Relaxed structures from a DFT study of an As dangling bond (backed by two Ga) near the interface of Al2O3 on As-terminated GaAs(001)

They can include metastable forms and reference structures, such as a clean host or a free molecule. Learned potentials proposed many of the starting structures, and made any amorphous part.

A reaction's end (Al56As56FGa48H4O78, net moment 1 μB), relaxed in HSE06:
243
Lattice="11.3358 0 0 0 11.3358 0 -0.0883 -0.3394 31.3893" pbc="T T T"
As 9.626 3.473 0.032
As 3.629 3.521 0.26
As 1.111 6.512 0.255
As 7.558 7.336 0.299
As 0.867 0.4 0.379
H 0.048 5.459 0.519
As 10.336 10.035 0.55
As 4.863 10.16 0.741
As 6.563 0.584 0.917
Ga 8.587 5.295 1.383
Ga 11.17 2.535 1.614
Ga 5.386 2.686 1.746
Ga 2.712 5.277 1.682
Ga 0.042 8.07 1.794
Ga 5.905 8.179 1.87
Ga 2.759 11.023 1.883
Ga 8.582 10.944 2.076
As 7.083 3.98 2.991
As 4.243 6.743 3.04
As 1.326 3.856 3.146
As 9.846 6.684 3.112
As 1.444 9.485 3.241
As 4.133 1.171 3.275
As 9.948 1.169 3.284
As 7.149 9.541 3.445
Ga 5.657 5.33 4.49
Ga 8.419 2.578 4.568
Ga 11.278 5.299 4.554
Ga 2.876 8.075 4.612
Ga 0.009 10.976 4.625
Ga 2.719 2.547 4.679
Ga 8.555 8.046 4.713
Ga 5.612 11.042 4.656
As 7.063 1.12 6.02
As 9.862 3.928 6.026
As 4.235 3.955 5.993
As 1.403 6.686 5.995
As 7.034 6.684 6.042
As 4.222 9.564 6.033
As 1.38 1.058 6.076
As 9.944 9.552 6.051
Ga 5.633 2.525 7.424
Ga 11.274 2.484 7.448
Ga 0.027 8.128 7.436
Ga 5.65 8.156 7.445
Ga 8.488 10.993 7.428
Ga 2.818 5.322 7.457
Ga 8.46 5.305 7.475
Ga 2.814 10.978 7.475
As 4.248 1.088 8.85
As 9.908 6.738 8.845
As 9.884 1.065 8.88
As 1.387 3.89 8.858
As 7.045 3.894 8.883
As 4.225 6.756 8.875
As 1.404 9.542 8.876
As 7.073 9.573 8.856
Ga 2.824 2.486 10.28
Ga 8.463 2.481 10.3
Ga 5.646 5.338 10.283
Ga 11.3 5.312 10.274
Ga 8.492 8.14 10.272
Ga 2.812 8.154 10.318
Ga -0.028 10.951 10.277
Ga 5.672 11.019 10.275
As 1.419 1.025 11.659
As 7.085 1.065 11.743
As 4.233 3.936 11.698
As 9.845 3.942 11.704
As 1.387 6.702 11.71
As 7.097 6.711 11.71
As 4.244 9.608 11.681
As 9.874 9.55 11.711
Ga 11.288 2.454 12.977
Ga 5.686 8.187 13.039
Ga 5.696 2.567 13.106
Ga 11.257 8.082 13.103
Ga 2.856 11.011 13.149
Ga 2.806 5.31 13.163
Ga 8.489 10.958 13.185
Ga 8.444 5.306 13.25
As 1.352 3.777 14.436
As 1.38 9.495 14.448
As 9.974 1.083 14.481
As 4.278 1.197 14.508
As 4.303 6.808 14.488
As 7.01 9.534 14.57
As 7.043 3.861 14.712
As 9.894 6.733 14.665
Ga 11.209 5.039 15.915
Ga 2.835 8.179 15.897
Ga 0.135 11.03 15.863
Ga 5.688 11.129 15.926
Ga 2.801 2.519 15.993
Ga 5.495 5.317 16.041
Ga 8.597 2.376 16.069
Ga 8.464 8.209 16.081
As 1.909 6.085 16.977
As 9.628 10.088 17.133
As 3.691 10.211 17.142
As 1.862 0.618 17.392
As 3.67 4.389 17.435
As 7.352 0.654 17.484
As 10.134 3.582 17.517
As 7.056 6.695 17.515
H 6.79 2.593 17.904
F 6.691 3.512 18.248
H 1.456 6.375 18.389
Al 8.663 5.168 18.629
Al 10.037 9.853 19.446
Al 4.234 10.271 19.494
O 9.732 6.109 19.697
Al 6.381 7.399 19.732
O 10.892 8.339 19.953
O 5.048 8.733 20.011
O 5.305 0.304 20.078
O 8.425 10.138 20.139
O 8.199 4.375 20.246
O 2.567 10.313 20.179
Al 7.277 0.131 20.263
O 2.711 1.984 20.287
O 2.22 7.486 20.25
Al 1.472 0.573 20.439
Al 1.185 9.076 20.404
O 0.063 10.656 20.418
O 8.244 1.619 20.548
O 5.429 3.246 20.493
O 5.115 6.261 20.466
Al 4.423 1.786 20.609
O 0.25 1.961 20.622
O 0.352 4.635 20.643
Al 3.93 7.557 20.711
Al 7.213 3.082 20.787
O 2.83 4.683 20.833
Al 1.543 5.908 20.819
O 7.735 7.758 20.794
Al 9.583 7.42 20.915
Al 1.521 3.267 20.962
Al 9.885 4.771 20.954
Al 4.576 4.705 21.165
Al 9.971 1.673 21.298
Al 7.872 9.245 21.866
O 9.71 3.27 22.093
O 7.202 10.923 22.108
O 9.749 6.075 22.19
O 9.604 8.902 22.15
O 1.055 9.055 22.176
O 1.763 0.615 22.303
O 4.383 1.685 22.375
O 3.762 7.723 22.445
Al 10.925 10.124 22.397
O 10.136 0.403 22.499
O 1.327 6.372 22.533
O 7.002 2.899 22.583
O 1.472 3.442 22.907
O 4.84 4.536 22.877
Al 3.392 0.382 23.047
Al 2.072 7.92 23.025
O 4.126 10.235 22.97
O 6.679 8.531 23.175
Al 4.938 8.81 23.277
Al 5.446 2.612 23.444
Al 8.554 3.066 23.411
Al 1.336 1.798 23.584
Al 7.511 0.232 23.738
Al 1.306 5.059 23.721
Al 9.533 5.936 23.912
O 8.633 1.553 24.228
O 11.197 10.333 24.198
O 6.015 0.931 24.367
O 8.479 4.513 24.365
Al 10.039 0.414 24.537
O 2.727 1.129 24.513
O 8.749 7.394 24.468
O -0.04 1.796 24.625
Al 4.601 5.053 24.605
O 2.757 5.598 24.603
O 8.652 10.421 24.557
O 11.093 5.364 24.663
O 2.056 8.489 24.678
Al 6.742 7.67 24.825
O 4.928 8.243 24.945
O 4.969 3.318 24.957
O 6.282 5.94 25.032
Al 9.115 8.897 25.338
Al 0.776 9.524 25.405
Al 7.493 4.893 25.837
Al 3.483 9.004 25.809
Al 5.61 0.365 25.999
O 4.245 10.597 25.957
Al 2.854 0.542 26.197
O 7.575 8.526 26.266
O 10.726 8.754 26.293
Al -0.021 1.978 26.403
Al 2.735 6.027 26.388
O 1.912 10.342 26.403
O 10.298 0.514 26.514
O 4.15 5.032 26.488
Al 10.821 5.114 26.499
O 8.988 5.609 26.606
Al 4.738 3.382 26.73
O 4.458 1.514 26.839
O 1.704 1.864 26.829
O 6.98 0.057 26.935
O 10.62 3.46 26.98
O 6.556 3.836 26.967
O 1.139 5.607 26.966
O 3.169 7.68 26.966
Al 7.717 8.403 27.99
Al 11.116 8.685 28.109
Al 10.328 0.312 28.282
O 3.775 3.153 28.42
Al 8.829 5.649 28.382
O 7.425 6.738 28.486
Al 6.94 0.132 28.647
Al 1.72 2.352 28.571
O 10.55 5.511 28.647
O 9.409 8.603 28.621
Al 4.45 1.399 28.745
O 11.207 1.765 28.733
Al 6.809 3.574 28.738
O 1.041 7.62 28.68
O 0.194 10.338 28.668
Al 2.961 7.709 28.758
O 8.475 4.026 28.885
Al 1.049 5.737 28.897
O 5.142 -0.238 29.003
O 6.238 1.93 28.991
O 8.801 0.01 29.117
O 2.665 0.89 29.07
Al 10.552 3.536 29.061
O 1.07 3.893 29.142
O 2.913 5.899 29.068
O 7.11 9.533 29.221
O 4.84 7.793 29.296
O 5.665 4.867 29.404
O 2.942 9.427 29.379
Al 3.908 4.491 29.626
Al 1.752 10.745 29.555
Al 6.111 6.577 29.739
Al 4.754 9.548 29.741
Al 8.797 9.724 29.96
H 6.851 0.415 30.851

A reaction's end (Al56As56FGa48H4O78, net moment 1 μB), relaxed in HSE06:
243
Lattice="11.3358 0 0 0 11.3358 0 -0.0883 -0.3394 31.3893" pbc="T T T"
As 10.019 3.867 0.171
As 3.621 3.536 0.256
As 1.13 6.509 0.277
As 7.506 7.291 0.328
As 0.859 0.358 0.39
H 0.032 5.386 0.455
As 10.321 9.997 0.571
As 4.83 10.108 0.748
As 6.523 0.532 0.951
Ga 8.479 5.348 1.547
Ga 11.25 2.432 1.715
Ga 2.705 5.248 1.714
Ga 5.333 2.641 1.754
Ga 0.023 8.025 1.826
Ga 5.862 8.136 1.899
Ga 2.741 10.974 1.911
Ga 8.55 10.88 2.097
As 7.043 3.904 3.033
As 4.217 6.703 3.088
As 1.345 3.822 3.208
As 9.839 6.667 3.186
As 4.114 1.121 3.304
As 9.906 1.121 3.307
As 1.426 9.437 3.271
As 7.122 9.487 3.475
Ga 5.634 5.288 4.538
Ga 8.404 2.532 4.628
Ga 11.265 5.249 4.614
Ga 2.725 2.493 4.737
Ga 2.852 8.032 4.665
Ga -0.004 10.93 4.657
Ga 5.598 10.994 4.695
Ga 8.53 8.02 4.777
As 4.238 3.896 6.043
As 1.386 6.639 6.048
As 1.368 1.005 6.109
As 7.051 1.062 6.065
As 9.852 3.877 6.073
As 7.021 6.63 6.082
As 4.209 9.515 6.072
As 9.933 9.516 6.094
Ga 11.271 2.428 7.496
Ga 5.628 2.46 7.489
Ga 2.808 5.261 7.502
Ga 8.447 5.255 7.529
Ga 0.003 8.085 7.498
Ga 5.631 8.096 7.491
Ga 2.8 10.923 7.524
Ga 8.477 10.94 7.491
As 4.235 1.019 8.905
As 9.889 1.007 8.923
As 1.387 3.826 8.902
As 7.045 3.832 8.93
As 4.216 6.687 8.911
As 9.887 6.686 8.9
As 1.395 9.492 8.926
As 7.058 9.505 8.899
Ga 2.818 2.422 10.348
Ga 8.476 2.422 10.348
Ga 5.633 5.265 10.332
Ga 11.304 5.258 10.316
Ga 8.457 8.074 10.347
Ga -0.022 10.911 10.348
Ga 5.652 10.93 10.336
Ga 2.795 8.075 10.358
As 9.871 3.88 11.738
As 4.225 9.494 11.734
As 9.877 9.487 11.742
As 1.426 0.976 11.751
As 7.084 0.997 11.753
As 4.224 3.876 11.755
As 1.386 6.634 11.76
As 7.057 6.628 11.778
Ga -0.002 2.461 13.081
Ga 5.703 2.485 13.134
Ga 2.804 5.252 13.244
Ga 5.59 8.034 13.151
Ga 11.253 8.022 13.151
Ga 2.852 10.894 13.214
Ga 8.494 10.905 13.198
Ga 8.462 5.228 13.278
As 4.336 1.054 14.508
As 9.948 1.069 14.488
As 1.359 9.404 14.532
As 7.012 9.429 14.532
As 1.387 3.777 14.58
As 7.081 3.769 14.713
As 9.907 6.643 14.682
As 4.214 6.693 14.685
Ga 0.091 11.017 15.845
Ga 5.743 10.971 15.946
Ga 2.866 2.369 15.968
Ga 8.423 8.088 16.035
Ga 8.596 2.333 16.137
Ga 5.529 5.128 16.09
Ga 11.286 5.092 16.085
Ga 2.659 8.017 16.118
As 9.488 10.068 17.112
As 3.695 10.137 17.152
As 1.854 0.546 17.365
As 7.627 0.38 17.456
As 10.126 3.549 17.547
As 3.967 3.913 17.493
As 7.044 6.629 17.509
As 1.31 6.513 17.598
H 0.219 7.562 17.7
H 4.995 2.851 17.841
Al 8.736 5.214 18.624
F 6.939 2.723 18.794
Al 10.082 9.925 19.442
Al 4.3 10.38 19.48
O 9.803 6.183 19.651
Al 6.418 7.482 19.692
O 5.375 0.421 20.028
O 10.934 8.429 19.952
O 5.143 8.862 20.016
O 2.739 2.06 20.243
O 8.259 4.457 20.227
O 2.298 7.677 20.22
O 8.493 10.162 20.155
O 2.644 10.437 20.188
Al 7.363 0.174 20.28
O 5.115 6.388 20.377
Al 1.251 9.193 20.382
O 0.124 10.737 20.36
Al 1.541 0.65 20.476
Al 4.452 1.891 20.542
Al 7.232 3.087 20.451
O 5.366 3.398 20.537
Al 1.519 6.022 20.463
O 8.367 1.615 20.594
O 0.31 2.012 20.633
O 0.355 4.675 20.595
O 2.809 4.788 20.689
Al 3.981 7.709 20.69
O 7.772 7.795 20.762
Al 1.55 3.357 20.905
Al 9.92 4.808 20.928
Al 9.626 7.473 20.879
Al 4.525 4.861 21.034
Al 10.037 1.725 21.303
Al 7.905 9.266 21.846
O 9.785 3.326 22.093
O 9.76 6.129 22.139
O 7.214 10.925 22.075
O 9.633 8.919 22.157
O 1.099 9.145 22.155
O 1.868 0.685 22.312
O 4.44 1.776 22.332
O 7.013 3.004 22.399
O 1.364 6.437 22.351
O 3.825 7.776 22.429
Al 10.948 10.136 22.394
O 10.217 0.432 22.49
O 4.78 4.735 22.784
O 1.54 3.496 22.858
Al 2.106 7.952 22.939
O 4.081 10.261 23.02
Al 3.515 0.482 23.085
Al 5.403 3.028 23.097
O 6.71 8.559 23.166
Al 8.512 3.093 23.285
Al 4.974 8.876 23.272
Al 1.329 5.147 23.547
Al 1.395 1.855 23.558
Al 7.477 0.211 23.727
Al 9.525 5.958 23.835
O 8.598 1.576 24.128
O 11.183 10.331 24.189
O 8.475 4.53 24.298
Al 10.036 0.451 24.442
O 5.97 0.631 24.409
O 2.777 1.197 24.538
O 2.748 5.67 24.53
O 8.754 7.398 24.459
O 8.676 10.444 24.535
O -0.005 1.81 24.587
Al 4.597 5.144 24.561
O 11.11 5.398 24.557
O 2.07 8.483 24.634
O 5.108 3.393 24.789
Al 6.77 7.701 24.805
O 4.96 8.279 24.939
O 6.279 5.977 25.024
Al 9.14 8.921 25.302
Al 0.784 9.51 25.354
Al 7.502 4.892 25.761
Al 3.488 8.977 25.774
Al 5.634 0.247 26.038
O 4.205 10.555 26.123
Al 2.845 0.523 26.188
Al 10.83 5.108 26.34
Al 2.703 6.014 26.316
O 7.608 8.535 26.261
O 10.74 8.745 26.269
Al 0.005 1.975 26.35
O 4.093 4.956 26.407
O 1.853 10.361 26.378
O 10.285 0.562 26.511
Al 4.804 3.34 26.562
O 9.01 5.572 26.577
O 4.518 1.529 26.809
O 1.709 1.854 26.834
O 10.665 3.48 26.936
O 6.575 3.84 26.917
O 1.103 5.628 26.917
O 3.169 7.645 26.93
O 6.997 -0.007 27.01
Al 7.745 8.419 27.983
Al 11.135 8.71 28.065
Al 10.328 0.352 28.268
O 3.726 3.123 28.426
Al 8.848 5.622 28.351
Al 1.796 2.385 28.549
O 7.467 6.74 28.494
O 9.437 8.628 28.61
Al 6.952 0.129 28.702
Al 4.467 1.404 28.713
Al 6.818 3.57 28.682
O 10.545 5.499 28.71
O 1.042 7.624 28.656
Al 2.964 7.7 28.72
O 0.188 10.362 28.666
O 11.188 1.803 28.764
Al 1.041 5.747 28.833
Al 10.592 3.56 28.912
O 8.505 3.981 28.881
O 6.253 1.941 29
O 2.906 5.897 29.047
O 5.154 -0.225 29.058
O 2.676 0.878 29.059
O 1.087 3.912 29.098
O 8.822 0.045 29.164
O 4.853 7.792 29.27
O 7.149 9.522 29.257
O 5.668 4.861 29.351
O 2.938 9.418 29.361
Al 1.755 10.748 29.52
Al 3.907 4.484 29.585
Al 6.119 6.567 29.709
Al 4.741 9.542 29.733
Al 8.843 9.741 29.941
H 6.831 0.36 30.887

A reaction's end (Al56As56FGa48H3O78), relaxed in HSE06:
242
Lattice="11.3358 0 0 0 11.3358 0 -0.0883 -0.3394 31.3893" pbc="T T T"
As 9.618 3.472 0.03
As 3.622 3.523 0.257
As 1.101 6.51 0.255
As 7.545 7.326 0.298
As 0.859 0.392 0.378
H 0.037 5.455 0.514
As 10.324 10.03 0.547
As 4.852 10.15 0.738
As 6.551 0.576 0.919
Ga 8.575 5.286 1.379
Ga 11.16 2.523 1.606
Ga 5.375 2.679 1.743
Ga 2.701 5.271 1.68
Ga 0.03 8.062 1.793
Ga 5.893 8.168 1.866
Ga 2.75 11.013 1.882
Ga 8.571 10.935 2.074
As 7.075 3.968 2.994
As 4.234 6.732 3.043
As 1.317 3.844 3.144
As 9.836 6.674 3.113
As 1.434 9.475 3.243
As 4.125 1.159 3.276
As 9.94 1.159 3.284
As 7.139 9.528 3.443
Ga 5.648 5.316 4.49
Ga 8.412 2.563 4.569
Ga 11.27 5.286 4.551
Ga 2.867 8.062 4.612
Ga -0.001 10.964 4.625
Ga 2.71 2.535 4.677
Ga 8.545 8.034 4.712
Ga 5.605 11.028 4.654
As 7.06 1.1 6.023
As 4.228 3.938 5.997
As 9.858 3.912 6.028
As 1.397 6.668 5.999
As 7.027 6.669 6.044
As 4.218 9.548 6.034
As 1.374 1.043 6.077
As 9.936 9.537 6.053
Ga 5.627 2.503 7.421
Ga 11.271 2.469 7.449
Ga 0.02 8.112 7.433
Ga 5.644 8.138 7.447
Ga 8.483 10.975 7.436
Ga 2.812 5.304 7.461
Ga 8.455 5.289 7.473
Ga 2.81 10.962 7.472
As 9.904 6.721 8.847
As 9.888 1.045 8.888
As 4.244 1.067 8.853
As 1.384 3.869 8.869
As 7.044 3.868 8.878
As 4.224 6.734 8.882
As 1.402 9.523 8.873
As 7.065 9.551 8.867
Ga 2.824 2.462 10.288
Ga 8.462 2.461 10.299
Ga 5.647 5.305 10.279
Ga 11.295 5.295 10.276
Ga 2.804 8.134 10.317
Ga 8.489 8.116 10.277
Ga -0.018 10.932 10.281
Ga 5.66 10.996 10.282
As 1.434 0.994 11.68
As 7.084 1.043 11.74
As 4.237 3.911 11.706
As 9.844 3.922 11.708
As 1.386 6.682 11.715
As 7.103 6.666 11.712
As 9.881 9.529 11.71
As 4.227 9.585 11.695
Ga -0.035 2.441 12.968
Ga 5.665 8.13 13.012
Ga 5.702 2.539 13.111
Ga 11.26 8.063 13.105
Ga 2.81 5.291 13.163
Ga 8.501 10.944 13.171
Ga 2.86 10.982 13.199
Ga 8.447 5.27 13.274
As 1.367 3.753 14.431
As 9.945 1.111 14.468
As 4.33 1.159 14.545
As 4.299 6.782 14.501
As 1.347 9.472 14.496
As 7.018 9.472 14.513
As 7.036 3.824 14.74
As 9.911 6.707 14.675
Ga 0.087 11.071 15.845
Ga 11.23 5.009 15.92
Ga 2.845 8.163 15.921
Ga 5.765 11.04 15.919
Ga 2.813 2.489 15.985
Ga 8.583 2.369 16.125
Ga 5.485 5.276 16.052
Ga 8.412 8.137 16.05
As 1.933 6.05 16.99
As 9.483 10.119 17.116
As 3.717 10.204 17.149
As 1.857 0.597 17.372
As 3.676 4.341 17.449
As 7.622 0.427 17.454
As 10.145 3.577 17.527
As 7.039 6.648 17.534
H 1.477 6.334 18.402
Al 8.711 5.188 18.644
F 6.906 2.8 18.722
Al 10.02 9.896 19.456
Al 4.255 10.319 19.512
O 9.776 6.143 19.686
Al 6.371 7.414 19.746
O 10.886 8.386 19.909
O 5.055 8.771 20.014
O 5.335 0.365 20.053
O 8.415 10.12 20.149
O 8.23 4.419 20.241
O 2.202 7.522 20.239
O 2.577 10.345 20.174
Al 7.309 0.141 20.318
O 2.697 2.005 20.266
Al 7.173 3.055 20.418
Al 1.18 9.116 20.39
O 0.069 10.691 20.379
Al 1.475 0.602 20.464
O 5.33 3.333 20.489
O 5.089 6.308 20.463
O 8.315 1.59 20.564
Al 4.413 1.844 20.593
O 0.258 1.984 20.63
O 0.347 4.658 20.638
Al 3.912 7.608 20.706
O 2.81 4.727 20.836
Al 1.524 5.942 20.818
O 7.735 7.754 20.794
Al 9.59 7.441 20.903
Al 1.518 3.296 20.959
Al 9.885 4.785 20.967
Al 4.551 4.758 21.173
Al 9.982 1.7 21.313
Al 7.865 9.233 21.88
O 9.743 3.301 22.097
O 9.608 8.909 22.141
O 7.193 10.909 22.109
O 9.75 6.106 22.183
O 1.046 9.081 22.162
O 1.774 0.627 22.309
O 4.358 1.724 22.359
O 6.964 2.89 22.435
O 3.744 7.753 22.441
Al 10.919 10.128 22.417
O 10.167 0.412 22.5
O 1.307 6.402 22.533
O 1.474 3.462 22.905
O 4.82 4.585 22.884
O 4.134 10.259 22.944
Al 2.057 7.945 23.024
Al 3.413 0.413 23.056
O 6.668 8.526 23.171
Al 8.472 3.091 23.299
Al 4.93 8.83 23.276
Al 5.443 2.709 23.352
Al 1.337 1.815 23.58
Al 7.486 0.261 23.724
Al 1.289 5.077 23.713
Al 9.506 5.938 23.899
O 8.613 1.588 24.161
O 11.169 10.327 24.21
O 8.428 4.52 24.311
O 5.989 0.923 24.351
Al 10.017 0.444 24.502
O 2.723 1.146 24.518
O 8.739 7.409 24.463
O 8.634 10.447 24.543
O -0.041 1.799 24.618
Al 4.59 5.074 24.612
O 2.739 5.62 24.6
O 11.071 5.367 24.653
O 2.045 8.515 24.676
Al 6.735 7.679 24.826
O 5.007 3.338 24.928
O 4.918 8.26 24.942
O 6.263 5.958 25.045
Al 9.107 8.922 25.326
Al 0.761 9.538 25.418
Al 7.472 4.876 25.805
Al 3.472 9.01 25.809
Al 5.598 0.37 25.977
O 4.226 10.604 25.957
Al 2.84 0.551 26.196
O 7.57 8.543 26.262
O 10.711 8.761 26.299
Al -0.032 1.982 26.39
Al 2.717 6.027 26.384
O 1.894 10.356 26.416
O 10.276 0.531 26.51
O 4.125 5.019 26.478
Al 10.805 5.112 26.48
O 8.968 5.588 26.581
Al 4.739 3.375 26.703
O 4.449 1.522 26.828
O 1.689 1.87 26.83
O 6.96 0.062 26.93
O 10.613 3.462 26.982
O 6.546 3.837 26.962
O 1.12 5.612 26.957
O 3.156 7.68 26.961
Al 7.708 8.409 27.984
Al 11.101 8.689 28.11
Al 10.312 0.322 28.275
O 3.763 3.153 28.416
Al 8.812 5.643 28.357
O 7.417 6.742 28.477
Al 6.924 0.139 28.639
Al 1.705 2.357 28.569
O 10.531 5.517 28.636
O 9.395 8.609 28.624
Al 4.437 1.405 28.735
O 11.193 1.768 28.744
Al 6.796 3.574 28.73
O 1.028 7.623 28.679
O 0.176 10.344 28.669
Al 2.948 7.71 28.754
O 8.464 4.023 28.881
Al 1.032 5.74 28.882
O 5.128 -0.233 29.004
O 6.226 1.932 28.989
Al 10.537 3.538 29.047
O 8.785 0.016 29.113
O 2.652 0.894 29.066
O 1.054 3.9 29.138
O 2.898 5.9 29.06
O 7.096 9.535 29.219
O 4.829 7.793 29.291
O 5.654 4.87 29.398
O 2.931 9.429 29.375
Al 1.74 10.748 29.543
Al 3.897 4.492 29.614
Al 6.103 6.579 29.73
Al 4.746 9.549 29.733
Al 8.784 9.733 29.953
H 6.839 0.407 30.854
